Relaxed structures: P42/mnm RuO2(100) on Pm-3n Nb3Au(110)

3 cells of RuO2(100) on 1 of Nb3Au(110), with [01-1] along [001]; the film is strained by −3.4% and −4.9% in the plane and +5.5% along its normal. The learned potential PET-MAD placed the film on the substrate, for up to three pairs of terminations. DFT then relaxed up to 6 Å on each side of the interface, with the rest of the substrate held and the rest of the film rigid, and the same atoms of each slab alone.

The interface (8 Au, 24 Nb, 36 O and 18 Ru atoms), relaxed in r2SCAN+rVV10:
86
Lattice="5.2034 0 0 0 7.3587 0 0 0 40.96" pbc="T T F"
Nb 2.609 1.033 6.53
Nb 0.011 2.635 6.529
Au 2.607 3.74 7.194
Au 0.004 7.292 7.196
Nb 0.004 4.543 8.105
Nb 2.604 6.494 8.103
Nb 1.306 1.84 9.046
Nb 3.909 1.84 9.043
Nb 2.606 4.645 9.894
Nb 0.001 6.391 9.899
Au 2.602 0 10.856
Au 0.004 3.677 10.857
Nb 0 0.92 11.765
Nb 2.602 2.76 11.765
Nb 1.301 5.519 12.685
Nb 3.902 5.519 12.685
Nb 2.602 0.92 13.605
Nb 0 2.76 13.605
Au 0 0 14.525
Au 2.602 3.679 14.525
Nb 0.003 4.617 15.427
Nb 2.594 6.449 15.471
Nb 3.888 1.814 16.33
Nb 1.293 1.835 16.532
Nb 2.545 4.561 17.233
Nb 0.017 6.48 17.238
Au 5.038 3.702 18.189
Au 2.743 7.28 18.284
Nb 0.017 1.027 19.202
Nb 2.58 2.657 19.182
Nb 1.244 5.432 19.781
O 1.401 1.73 20.521
Nb 3.897 5.499 20.651
O 0.08 6.983 20.672
O 2.459 3.998 20.806
Ru 1.891 7.317 21.575
Ru 3.413 2.175 21.707
Ru 0.611 4.349 21.986
O 3.524 0.467 22.52
O 5.071 2.69 22.486
O 1.787 5.658 22.647
O 4.293 5.365 22.734
O 2.531 3.001 23.243
O 0.9 0.463 23.27
Ru 4.473 7.08 24.042
Ru 0.959 2.207 24.105
Ru 2.798 4.761 24.097
O 4.584 1.454 24.965
O 1.151 4.009 24.956
O 2.889 6.461 25.005
O 3.772 3.959 25.523
O 0.278 6.404 25.53
O 1.981 1.549 25.558
Ru 3.58 2.241 26.434
Ru 0.123 4.699 26.441
Ru 1.838 7.163 26.45
O 3.421 0.521 27.362
O 5.155 2.974 27.362
O 1.687 5.426 27.362
O 0.818 0.525 27.867
O 2.553 2.978 27.867
O 4.287 5.431 27.867
Ru 1.003 2.224 28.796
Ru 2.738 4.677 28.796
Ru 4.472 7.13 28.796
O 4.624 1.503 29.675
O 1.155 3.956 29.675
O 2.889 6.409 29.675
O 2.025 1.504 30.276
O 3.759 3.957 30.276
O 0.29 6.41 30.276
Ru 3.622 2.214 31.164
Ru 0.153 4.667 31.164
Ru 1.887 7.119 31.164
O 3.501 0.46 32.024
O 0.032 2.913 32.024
O 1.766 5.366 32.024
O 0.903 0.455 32.68
O 2.638 2.908 32.68
O 4.372 5.361 32.68
Ru 0.962 2.254 33.523
Ru 2.697 4.707 33.523
Ru 4.431 7.16 33.523
O 4.795 1.383 34.468
O 1.327 3.836 34.468
O 3.061 6.288 34.468

The slab of Pm-3n Nb3Au(110) alone (8 Au and 24 Nb atoms), relaxed in r2SCAN+rVV10:
32
Lattice="5.2034 0 0 0 7.3587 0 0 0 26.88" pbc="T T F"
Nb 2.609 1.033 6.83
Nb 0.011 2.635 6.829
Au 2.607 3.74 7.494
Au 0.004 7.292 7.495
Nb 0.004 4.543 8.405
Nb 2.604 6.494 8.403
Nb 1.306 1.84 9.346
Nb 3.909 1.84 9.343
Nb 2.606 4.645 10.194
Nb 0.001 6.391 10.199
Au 2.602 0 11.156
Au 0.004 3.677 11.157
Nb 0 0.92 12.065
Nb 2.602 2.76 12.065
Nb 1.301 5.519 12.985
Nb 3.902 5.519 12.985
Nb 2.602 0.92 13.905
Nb 0 2.76 13.905
Au 0 0 14.825
Au 2.602 3.679 14.825
Nb 5.203 4.535 15.807
Nb 2.601 6.503 15.807
Nb 1.298 1.842 16.67
Nb 3.9 1.837 16.67
Nb 2.598 4.588 17.613
Nb 5.2 6.449 17.613
Au 2.597 0.125 18.646
Au 5.199 3.554 18.646
Nb 5.199 0.877 19.382
Nb 2.597 2.802 19.384
Nb 1.296 5.518 20.03
Nb 3.898 5.519 20.031

The strained slab of P42/mnm RuO2(100) alone (36 O and 18 Ru atoms), relaxed in r2SCAN+rVV10:
54
Lattice="5.2034 0 0 0 7.3587 0 0 0 26.88" pbc="T T F"
O 2.172 1.329 6.616
O 3.897 3.787 6.611
O 0.429 6.237 6.612
Ru 3.502 2.23 7.594
Ru 0.028 4.682 7.592
Ru 1.764 7.131 7.593
O 3.454 0.419 8.416
O 5.191 2.875 8.416
O 1.721 5.324 8.418
O 0.844 0.426 9.09
O 2.576 2.884 9.086
O 4.306 5.336 9.085
Ru 0.961 2.183 9.95
Ru 2.694 4.638 9.952
Ru 4.429 7.091 9.95
O 4.551 1.487 10.821
O 1.079 3.94 10.82
O 2.819 6.391 10.825
O 1.948 1.484 11.434
O 3.681 3.938 11.436
O 0.213 6.389 11.433
Ru 3.533 2.204 12.321
Ru 0.064 4.656 12.321
Ru 1.798 7.109 12.321
O 3.377 0.477 13.237
O 5.112 2.93 13.237
O 1.643 5.383 13.237
O 0.774 0.482 13.742
O 2.509 2.935 13.742
O 4.243 5.388 13.742
Ru 0.96 2.18 14.67
Ru 2.694 4.633 14.67
Ru 4.428 7.086 14.67
O 4.58 1.459 15.549
O 1.111 3.912 15.549
O 2.845 6.365 15.549
O 1.981 1.46 16.15
O 3.715 3.913 16.15
O 0.246 6.366 16.15
Ru 3.578 2.17 17.039
Ru 0.109 4.623 17.039
Ru 1.843 7.076 17.039
O 3.457 0.416 17.899
O 5.192 2.869 17.899
O 1.723 5.322 17.899
O 0.86 0.411 18.555
O 2.594 2.864 18.555
O 4.329 5.317 18.555
Ru 0.918 2.211 19.398
Ru 2.653 4.663 19.398
Ru 4.387 7.116 19.398
O 4.752 1.339 20.343
O 1.283 3.792 20.343
O 3.017 6.245 20.343

The interface (8 Au, 24 Nb, 36 O and 18 Ru atoms), relaxed in r2SCAN+rVV10:
86
Lattice="5.2034 0 0 0 7.3587 0 0 0 43.2" pbc="T T F"
Au 5.2 7.283 7.242
Nb 2.602 6.588 8.042
Nb 0.008 4.441 8.083
Nb 1.298 1.841 9.011
Nb 3.903 1.847 9.009
Nb 2.602 4.619 9.626
Nb 5.202 6.332 9.804
Au 0 3.682 10.801
Au 2.601 7.32 10.79
Nb 5.202 0.894 11.641
Nb 2.599 2.794 11.609
Nb 1.301 5.519 12.585
Nb 3.902 5.519 12.585
Nb 2.602 0.92 13.505
Nb 0 2.76 13.505
Au 0 0 14.425
Au 2.602 3.679 14.425
Nb 0 4.599 15.345
Nb 2.602 6.439 15.345
Nb 1.298 1.833 16.26
Nb 3.894 1.809 16.257
Nb 2.602 4.562 17.181
Nb 5.202 6.496 17.229
Au 0.005 3.65 18.041
Au 2.57 0.028 18.153
Nb 5.148 1.022 19.093
Nb 2.631 2.76 19.126
Nb 3.944 5.505 19.737
Nb 1.361 5.441 19.778
Nb 0.079 3.025 20.932
O 0.261 0.892 21.158
O 0.015 5.205 21.328
Nb 2.199 0.686 21.36
O 2.736 6.169 21.366
Au 2.715 3.353 21.842
Ru 4.134 5.26 23.091
Ru 0.345 3.078 23.385
Ru 2.687 0.898 23.666
O 4.097 7.007 23.928
O 0.564 4.833 23.999
O 4.353 2.029 24.428
O 1.822 2.419 24.446
O 3.111 4.765 24.703
O 1.388 7.221 24.65
Ru 4.926 0.471 25.59
Ru 1.539 5.501 25.608
Ru 3.141 3.054 25.702
O 3.347 1.25 26.515
O 5.14 6.148 26.526
O 1.63 3.815 26.615
O 0.726 1.276 27.038
O 4.249 3.723 27.081
O 2.526 6.203 27.076
Ru 2.32 0.551 27.985
Ru 0.584 2.986 27.997
Ru 4.079 5.452 27.99
O 2.164 2.269 28.913
O 0.429 4.722 28.913
O 3.898 7.175 28.913
O 4.764 2.264 29.418
O 3.03 4.717 29.418
O 1.295 7.17 29.418
Ru 4.949 0.566 30.346
Ru 3.215 3.018 30.346
Ru 1.48 5.471 30.346
O 3.366 1.286 31.225
O 1.632 3.739 31.225
O 5.101 6.192 31.225
O 0.767 1.286 31.826
O 4.236 3.739 31.826
O 2.502 6.191 31.826
Ru 2.364 0.576 32.715
Ru 0.63 3.029 32.715
Ru 4.099 5.481 32.715
O 2.244 2.329 33.575
O 0.509 4.782 33.575
O 3.978 7.235 33.575
O 4.849 2.334 34.231
O 3.115 4.787 34.231
O 1.381 7.24 34.231
Ru 4.908 0.535 35.074
Ru 3.174 2.988 35.074
Ru 1.439 5.441 35.074
O 3.538 1.407 36.019
O 1.804 3.86 36.019
O 0.069 6.312 36.019

The slab of Pm-3n Nb3Au(110) alone (8 Au and 24 Nb atoms), relaxed in r2SCAN+rVV10:
32
Lattice="5.2034 0 0 0 7.3587 0 0 0 28" pbc="T T F"
Au 5.2 7.283 6.822
Nb 2.602 6.588 7.622
Nb 0.008 4.441 7.663
Nb 1.298 1.841 8.591
Nb 3.903 1.847 8.589
Nb 2.602 4.619 9.206
Nb 5.202 6.332 9.384
Au 0 3.682 10.381
Au 2.601 7.32 10.37
Nb 5.202 0.894 11.221
Nb 2.599 2.794 11.189
Nb 1.301 5.519 12.165
Nb 3.902 5.519 12.165
Nb 2.602 0.92 13.085
Nb 0 2.76 13.085
Au 0 0 14.005
Au 2.602 3.679 14.005
Nb 0 4.599 14.925
Nb 2.602 6.439 14.925
Nb 1.306 1.846 15.828
Nb 3.898 1.847 15.828
Nb 2.602 4.624 16.804
Nb 5.203 6.44 16.86
Au 2.601 0.042 17.621
Au 0 3.638 17.64
Nb 2.601 2.675 18.577
Nb 0 0.97 18.798
Nb 1.307 5.544 19.434
Nb 3.896 5.543 19.433
Nb 2.602 0.749 20.313
Nb 0 2.97 20.39
Au 2.602 3.603 21.147

The interface (8 Au, 24 Nb, 36 O and 18 Ru atoms), relaxed in r2SCAN+rVV10:
86
Lattice="5.2034 0 0 0 7.3587 0 0 0 43.2" pbc="T T F"
Nb 1.312 1.837 7.603
Nb 3.906 1.834 7.604
Nb 2.613 4.609 8.361
Nb 0.006 6.423 8.359
Au 0.01 3.734 9.098
Au 2.606 7.295 9.101
Nb 0.005 0.901 10.063
Nb 2.61 2.776 10.063
Nb 1.306 5.517 11.001
Nb 3.909 5.516 10.998
Nb 2.601 0.906 11.868
Nb 0.001 2.775 11.869
Au 0 0 12.824
Au 2.602 3.679 12.824
Nb 0 4.599 13.744
Nb 2.602 6.439 13.744
Nb 1.301 1.84 14.664
Nb 3.902 1.84 14.664
Nb 2.602 4.599 15.584
Nb 0 6.439 15.584
Au 5.161 3.674 16.536
Au 2.618 7.35 16.502
Nb 5.202 0.946 17.424
Nb 2.571 2.743 17.38
Nb 1.281 5.513 18.281
Nb 3.873 5.516 18.408
Nb 2.673 0.976 19.202
Nb 5.182 2.72 19.392
Au 2.534 3.696 20.033
Au 0.089 7.254 20.046
Nb 2.555 6.46 21.115
O 2.982 0.946 21.371
Nb 5.083 4.6 21.365
O 5.034 2.572 21.572
O 1.497 5.228 22.293
Ru 4.757 0.772 22.657
Ru 1.469 3.165 22.827
Ru 3.543 5.605 23.093
O 1.276 1.343 23.546
O 3.098 3.788 23.742
O 5.022 6.49 23.768
O 3.893 1.441 24.322
O 0.515 3.894 24.377
O 2.369 6.291 24.582
Ru 2.312 0.75 25.185
Ru 4.114 3.153 25.231
Ru 0.681 5.654 25.282
O 2.469 2.49 26.09
O 4.243 4.925 26.115
O 0.759 0.042 26.153
O 3.34 0.062 26.704
O 5.098 2.476 26.71
O 1.63 4.923 26.743
Ru 4.932 0.752 27.607
Ru 1.48 3.194 27.607
Ru 3.216 5.662 27.598
O 1.314 1.477 28.524
O 3.049 3.93 28.524
O 4.783 6.383 28.524
O 3.915 1.482 29.029
O 0.446 3.934 29.029
O 2.18 6.387 29.029
Ru 2.365 0.727 29.957
Ru 4.1 3.18 29.957
Ru 0.631 5.633 29.957
O 0.783 0.006 30.837
O 2.517 2.459 30.837
O 4.252 4.912 30.837
O 3.387 0.007 31.438
O 5.121 2.46 31.438
O 1.653 4.913 31.438
Ru 4.984 0.717 32.326
Ru 1.515 3.17 32.326
Ru 3.249 5.623 32.326
O 1.394 1.416 33.186
O 3.129 3.869 33.186
O 4.863 6.322 33.186
O 4 1.411 33.842
O 0.531 3.864 33.842
O 2.266 6.317 33.842
Ru 2.324 0.757 34.685
Ru 4.059 3.21 34.685
Ru 0.59 5.663 34.685
O 2.689 2.339 35.63
O 4.423 4.792 35.63
O 0.954 7.245 35.63

The slab of Pm-3n Nb3Au(110) alone (8 Au and 24 Nb atoms), relaxed in r2SCAN+rVV10:
32
Lattice="5.2034 0 0 0 7.3587 0 0 0 26.88" pbc="T T F"
Nb 1.312 1.837 6.832
Nb 3.906 1.834 6.832
Nb 2.613 4.609 7.59
Nb 0.006 6.423 7.587
Au 0.01 3.734 8.326
Au 2.606 7.295 8.33
Nb 0.005 0.901 9.292
Nb 2.61 2.776 9.292
Nb 1.306 5.517 10.23
Nb 3.909 5.516 10.227
Nb 2.601 0.906 11.097
Nb 0.001 2.775 11.098
Au 0 0 12.053
Au 2.602 3.679 12.053
Nb 0 4.599 12.973
Nb 2.602 6.439 12.973
Nb 1.301 1.84 13.892
Nb 3.902 1.84 13.892
Nb 2.602 4.599 14.812
Nb 0 6.439 14.812
Au 0 3.708 15.743
Au 2.602 7.33 15.744
Nb 5.203 0.973 16.664
Nb 2.601 2.707 16.664
Nb 1.3 5.519 17.601
Nb 3.902 5.518 17.601
Nb 2.601 0.937 18.497
Nb 5.203 2.742 18.496
Au 5.202 0.066 19.423
Au 2.6 3.612 19.423
Nb 5.202 4.692 20.065
Nb 2.6 6.346 20.064
